Relaxed structures: P63/mmc Mg(10-11) on P4/mbm Mo3B2(100)

4 cells of Mg(10-11) on 4 of Mo3B2(100), with [11-2-3] along [001]; the film is strained by +3.0% and −1.1% in the plane and −0.7% along its normal. The learned potential PET-MAD placed the film on the substrate, for up to three pairs of terminations. DFT then relaxed up to 6 Å on each side of the interface, with the rest of the substrate held and the rest of the film rigid, and the same atoms of each slab alone.

The interface (B32Mg40Mo48), relaxed in r2SCAN+rVV10:
120
Lattice="-6.2842 0 0 -3.1421 -12.0208 0 0 0 35.84" pbc="T T F"
Mo -7.855 -11.097 6.698
Mo -4.713 -11.097 6.698
Mo -4.713 -5.087 6.698
Mo -1.57 -5.087 6.698
B -6.284 -6.623 7.045
B -3.142 -6.623 7.045
B -6.285 -0.613 7.045
B -3.142 -0.613 7.045
Mo -6.282 -9.012 7.454
Mo -3.139 -9.012 7.454
Mo -6.282 -3.001 7.454
Mo -3.139 -3.001 7.454
B -6.284 -11.33 8.274
B -3.142 -11.33 8.274
B -6.284 -5.319 8.274
B -3.142 -5.319 8.274
Mo -7.855 -7.085 8.63
Mo -4.713 -7.085 8.63
Mo -4.713 -1.075 8.63
Mo -1.571 -1.075 8.63
Mo -7.856 -10.029 9.453
Mo -4.714 -10.029 9.453
Mo -4.714 -4.019 9.453
Mo -1.572 -4.019 9.453
B -6.285 -8.351 9.859
B -3.143 -8.351 9.859
B -6.285 -2.341 9.859
B -3.143 -2.341 9.859
Mo -6.284 -6.014 10.568
Mo -3.142 -6.014 10.568
Mo -6.284 -0.003 10.568
Mo -3.142 -0.003 10.568
B -6.284 -9.692 11.195
B -3.142 -9.692 11.195
B -6.284 -3.682 11.195
B -3.142 -3.682 11.195
Mo -7.855 -7.977 11.579
Mo -4.713 -7.977 11.579
Mo -4.713 -1.967 11.579
Mo -1.571 -1.967 11.579
Mo -7.858 -10.971 12.457
Mo -4.716 -10.972 12.458
Mo -4.715 -4.957 12.474
Mo -1.574 -4.957 12.472
B -6.281 -6.686 12.89
B -3.139 -6.686 12.892
B -6.289 -0.682 12.879
B -3.148 -0.681 12.879
Mo -6.278 -9.007 13.521
Mo -3.134 -9.008 13.52
Mo -6.287 -3.008 13.54
Mo -3.145 -3.007 13.541
B -6.286 -11.358 14.203
B -3.143 -11.356 14.201
B -6.286 -5.343 14.23
B -3.145 -5.345 14.23
Mo -7.849 -7.027 14.604
Mo -4.71 -7.028 14.605
Mo -4.723 -1.014 14.585
Mo -1.584 -1.013 14.583
Mo -7.848 -10.116 15.415
Mo -4.711 -10.117 15.412
Mo -4.72 -4.105 15.472
Mo -1.579 -4.107 15.469
B -6.257 -8.342 15.815
B -3.117 -8.334 15.81
B -6.311 -2.329 15.807
B -3.179 -2.331 15.813
Mo -3.151 -11.956 16.638
Mo -6.299 -11.965 16.651
Mo -6.285 -5.987 16.665
Mo -3.14 -5.986 16.67
B -6.268 -9.688 17.039
B -3.128 -9.679 17.017
B -6.3 -3.624 17.114
B -3.156 -3.626 17.122
Mo -7.809 -8.075 17.405
Mo -4.668 -8.084 17.407
Mo -4.77 -1.956 17.371
Mo -1.62 -1.953 17.352
Mg -4.701 -4.458 18.798
Mg -1.543 -4.427 18.795
Mg -6.081 -10.112 19.334
Mg -2.941 -9.942 19.296
Mg -0.268 -0.873 19.521
Mg -6.105 -7.015 19.576
Mg -2.999 -6.962 19.561
Mg -3.353 -1.133 19.624
Mg -5.414 -2.587 21.557
Mg -8.143 -11.356 21.753
Mg -7.64 -8.334 21.763
Mg -6.852 -5.287 21.799
Mg -4.437 -8.77 21.886
Mg -4.993 -11.821 22.037
Mg -3.72 -5.652 22.046
Mg -2.338 -2.856 21.951
Mg -6.495 -9.946 24.142
Mg -5.71 -6.941 24.142
Mg -4.924 -3.935 24.142
Mg -4.139 -0.93 24.142
Mg -3.341 -10.75 24.542
Mg -2.555 -7.745 24.542
Mg -1.77 -4.74 24.542
Mg -0.984 -1.735 24.542
Mg -5.563 -11.789 26.532
Mg -4.778 -8.784 26.532
Mg -3.992 -5.779 26.532
Mg -3.207 -2.774 26.532
Mg -7.914 -9.585 26.948
Mg -7.129 -6.58 26.948
Mg -6.343 -3.575 26.948
Mg -5.558 -0.57 26.948
Mg -3.86 -10.628 28.971
Mg -3.075 -7.623 28.971
Mg -2.289 -4.618 28.971
Mg -1.504 -1.613 28.971
Mg -6.951 -11.431 29.306
Mg -6.165 -8.426 29.306
Mg -5.38 -5.421 29.306
Mg -4.594 -2.416 29.306

The strained slab of P63/mmc Mg(10-11) alone (Mg40), relaxed in r2SCAN+rVV10:
40
Lattice="-6.2842 0 0 -3.1421 -12.0208 0 0 0 23.04" pbc="T T F"
Mg -2.933 -9.254 6.484
Mg -2.148 -6.249 6.484
Mg -1.362 -3.243 6.484
Mg -0.577 -0.238 6.484
Mg -6.019 -10.054 6.804
Mg -5.234 -7.049 6.804
Mg -4.449 -4.044 6.804
Mg -3.663 -1.039 6.804
Mg -8.252 -11.097 8.865
Mg -7.467 -8.091 8.865
Mg -6.681 -5.086 8.865
Mg -5.896 -2.081 8.865
Mg -5.108 -11.897 9.282
Mg -4.322 -8.892 9.282
Mg -3.537 -5.887 9.282
Mg -2.751 -2.881 9.282
Mg -6.556 -9.931 11.322
Mg -5.77 -6.926 11.322
Mg -4.984 -3.921 11.322
Mg -4.199 -0.915 11.322
Mg -3.401 -10.736 11.721
Mg -2.616 -7.73 11.721
Mg -1.83 -4.725 11.721
Mg -1.044 -1.72 11.721
Mg -5.623 -11.774 13.712
Mg -4.838 -8.769 13.712
Mg -4.053 -5.764 13.712
Mg -3.267 -2.759 13.712
Mg -7.974 -9.571 14.127
Mg -7.189 -6.566 14.127
Mg -6.403 -3.56 14.127
Mg -5.618 -0.555 14.127
Mg -3.921 -10.614 16.151
Mg -3.135 -7.608 16.151
Mg -2.349 -4.603 16.151
Mg -1.564 -1.598 16.151
Mg -7.011 -11.416 16.486
Mg -6.225 -8.411 16.486
Mg -5.44 -5.406 16.486
Mg -4.654 -2.401 16.486

The interface (B32Mg40Mo48), relaxed in r2SCAN+rVV10:
120
Lattice="-6.2842 0 0 -3.1421 -12.0208 0 0 0 35.84" pbc="T T F"
Mo -6.288 -11.891 6.631
Mo -3.146 -11.891 6.631
Mo -6.288 -5.88 6.631
Mo -3.146 -5.88 6.631
B -6.288 -9.754 7.325
B -3.146 -9.754 7.325
B -6.288 -3.744 7.325
B -3.146 -3.744 7.325
Mo -7.853 -8.015 7.652
Mo -4.711 -8.015 7.652
Mo -4.711 -2.004 7.652
Mo -1.569 -2.004 7.652
Mo -7.856 -11.039 8.481
Mo -4.714 -11.039 8.481
Mo -4.714 -5.029 8.481
Mo -1.572 -5.029 8.481
B -6.286 -6.751 8.825
B -3.144 -6.751 8.825
B -6.286 -0.74 8.825
B -3.144 -0.74 8.825
Mo -6.287 -9.022 9.553
Mo -3.144 -9.022 9.553
Mo -6.287 -3.011 9.553
Mo -3.144 -3.011 9.553
B -6.284 -11.347 10.247
B -3.142 -11.347 10.247
B -6.284 -5.337 10.247
B -3.142 -5.337 10.247
Mo -7.856 -7.041 10.587
Mo -4.714 -7.041 10.587
Mo -4.714 -1.03 10.587
Mo -1.571 -1.03 10.587
Mo -7.855 -10.052 11.515
Mo -4.713 -10.052 11.515
Mo -4.713 -4.041 11.515
Mo -1.571 -4.041 11.515
B -6.284 -8.339 11.871
B -3.142 -8.339 11.871
B -6.284 -2.329 11.871
B -3.142 -2.329 11.871
Mo -6.284 -6.01 12.548
Mo -3.142 -6.01 12.548
Mo -3.142 0 12.548
Mo 0 0 12.548
B -6.283 -9.685 13.231
B -3.141 -9.685 13.232
B -6.285 -3.685 13.229
B -3.143 -3.685 13.23
Mo -7.857 -7.959 13.584
Mo -4.714 -7.961 13.581
Mo -4.715 -1.953 13.574
Mo -1.574 -1.953 13.574
Mo -7.853 -10.976 14.477
Mo -4.71 -10.974 14.478
Mo -4.714 -4.975 14.516
Mo -1.572 -4.974 14.518
B -6.287 -6.665 14.937
B -3.142 -6.664 14.938
B -6.281 -0.656 14.897
B -3.14 -0.656 14.898
Mo -6.284 -3.002 15.525
Mo -3.146 -2.999 15.528
Mo -6.285 -8.998 15.551
Mo -3.138 -8.997 15.558
B -6.281 -11.354 16.243
B -3.136 -11.352 16.241
B -6.289 -5.324 16.302
B -3.149 -5.323 16.303
Mo -7.859 -7.019 16.644
Mo -4.713 -7.023 16.628
Mo -4.705 -0.997 16.594
Mo -1.563 -0.999 16.587
Mo -7.846 -10.075 17.329
Mo -4.709 -10.085 17.325
Mo -4.727 -3.995 17.431
Mo -1.585 -3.997 17.424
B -6.28 -2.301 17.646
B -3.136 -2.301 17.654
B -6.274 -8.383 17.757
B -3.149 -8.381 17.771
Mg -9.4 -11.985 18.904
Mg -6.252 -12.005 18.909
Mg -6.284 -5.982 18.899
Mg -3.17 -5.995 18.925
Mg -7.877 -8.501 19.599
Mg -4.723 -8.661 19.673
Mg -6.422 -3.055 19.792
Mg -3.195 -3.06 19.811
Mg -6.776 -10.332 21.715
Mg -4.891 -4.538 21.709
Mg -4.723 -1.206 21.739
Mg -6.188 -7.25 21.874
Mg -1.788 -4.825 21.933
Mg -3.644 -10.755 21.964
Mg -1.558 -1.62 22.013
Mg -3.026 -7.679 22.113
Mg -5.898 -11.916 24.169
Mg -5.112 -8.911 24.169
Mg -4.327 -5.906 24.169
Mg -3.541 -2.9 24.169
Mg -8.242 -9.715 24.569
Mg -7.457 -6.71 24.569
Mg -6.671 -3.705 24.569
Mg -5.886 -0.7 24.569
Mg -4.18 -10.754 26.559
Mg -3.395 -7.749 26.559
Mg -2.609 -4.744 26.559
Mg -1.824 -1.739 26.559
Mg -7.317 -11.556 26.974
Mg -6.531 -8.55 26.974
Mg -5.746 -5.545 26.974
Mg -4.96 -2.54 26.974
Mg -8.762 -9.593 28.998
Mg -7.976 -6.588 28.998
Mg -7.191 -3.583 28.998
Mg -6.405 -0.578 28.998
Mg -5.568 -10.396 29.333
Mg -4.782 -7.391 29.333
Mg -3.997 -4.386 29.333
Mg -3.211 -1.381 29.333

The interface (B32Mg40Mo48), relaxed in r2SCAN+rVV10:
120
Lattice="-6.2842 0 0 -3.1421 -12.0208 0 0 0 35.84" pbc="T T F"
B -6.282 -9.61 6.721
B -3.14 -9.61 6.721
B -6.282 -3.6 6.721
B -3.14 -3.6 6.721
Mo -7.857 -8.045 7.028
Mo -4.715 -8.045 7.028
Mo -4.715 -2.035 7.028
Mo -1.573 -2.035 7.028
Mo -7.855 -10.985 7.722
Mo -4.713 -10.985 7.722
Mo -4.713 -4.974 7.722
Mo -1.571 -4.974 7.722
B -6.283 -6.677 8.136
B -3.141 -6.677 8.136
B -6.283 -0.667 8.136
B -3.141 -0.667 8.136
Mo -6.286 -8.99 8.875
Mo -3.144 -8.99 8.875
Mo -6.286 -2.98 8.875
Mo -3.144 -2.98 8.875
B -6.284 -11.318 9.436
B -3.142 -11.318 9.436
B -6.284 -5.307 9.436
B -3.142 -5.307 9.436
Mo -7.854 -7.01 9.909
Mo -4.712 -7.01 9.909
Mo -4.712 -1 9.909
Mo -1.569 -1 9.909
Mo -7.855 -10.073 10.818
Mo -4.713 -10.073 10.818
Mo -4.713 -4.063 10.818
Mo -1.571 -4.063 10.818
B -6.284 -8.333 11.165
B -3.142 -8.333 11.165
B -6.284 -2.323 11.165
B -3.142 -2.323 11.165
Mo -6.284 -6.01 11.84
Mo -3.142 -6.01 11.84
Mo -3.142 0 11.84
Mo 0 0 11.84
B -6.281 -9.687 12.519
B -3.139 -9.688 12.518
B -6.287 -3.677 12.52
B -3.145 -3.677 12.52
Mo -7.851 -7.987 12.884
Mo -4.71 -7.986 12.882
Mo -4.711 -1.976 12.883
Mo -1.568 -1.976 12.884
Mo -7.844 -10.974 13.796
Mo -4.702 -10.974 13.799
Mo -4.726 -4.964 13.801
Mo -1.583 -4.965 13.8
B -6.308 -6.667 14.154
B -3.165 -6.669 14.151
B -6.261 -0.659 14.15
B -3.118 -0.659 14.15
Mo -6.29 -9.001 14.868
Mo -3.149 -9.002 14.866
Mo -6.276 -2.992 14.869
Mo -3.134 -2.993 14.869
B -6.267 -11.324 15.523
B -3.126 -11.327 15.526
B -6.302 -5.314 15.535
B -3.159 -5.31 15.528
Mo -7.893 -7.025 15.88
Mo -4.754 -7.027 15.874
Mo -4.676 -1.022 15.871
Mo -1.532 -1.023 15.876
Mo -7.835 -10.1 16.719
Mo -4.695 -10.1 16.724
Mo -4.731 -4.09 16.731
Mo -1.587 -4.089 16.73
B -6.353 -8.244 17.109
B -3.222 -8.247 17.102
B -6.211 -2.239 17.115
B -3.075 -2.242 17.117
Mo -6.426 -6.032 17.844
Mo -3.288 -6.028 17.812
Mo -6.12 -0.022 17.819
Mo -2.994 -0.034 17.804
Mg -8.043 -8.092 18.949
Mg -4.884 -8.085 19
Mg -4.542 -2.056 19.042
Mg -1.396 -2.032 19.01
Mg -4.396 -10.88 19.769
Mg -7.442 -10.834 19.779
Mg -5.004 -4.856 19.826
Mg -1.924 -4.806 19.793
Mg -6.751 -6.764 21.354
Mg -5.899 -0.456 21.588
Mg -3.685 -6.765 21.733
Mg -2.743 -0.763 21.759
Mg -8.574 -9.322 21.898
Mg -6.764 -3.268 21.851
Mg -5.389 -9.588 22.116
Mg -3.596 -3.663 22.154
Mg -7.354 -10.883 24.137
Mg -6.569 -7.877 24.137
Mg -5.783 -4.872 24.137
Mg -4.997 -1.867 24.137
Mg -4.2 -11.687 24.537
Mg -3.414 -8.682 24.537
Mg -2.629 -5.677 24.537
Mg -1.843 -2.671 24.537
Mg -5.637 -9.721 26.528
Mg -4.851 -6.716 26.528
Mg -4.066 -3.711 26.528
Mg -3.28 -0.705 26.528
Mg -8.773 -10.522 26.943
Mg -7.987 -7.517 26.943
Mg -7.202 -4.512 26.943
Mg -6.416 -1.507 26.943
Mg -4.719 -11.565 28.967
Mg -3.934 -8.56 28.967
Mg -3.148 -5.555 28.967
Mg -2.362 -2.55 28.967
Mg -7.024 -9.363 29.301
Mg -6.238 -6.358 29.301
Mg -5.453 -3.353 29.301
Mg -4.667 -0.347 29.301
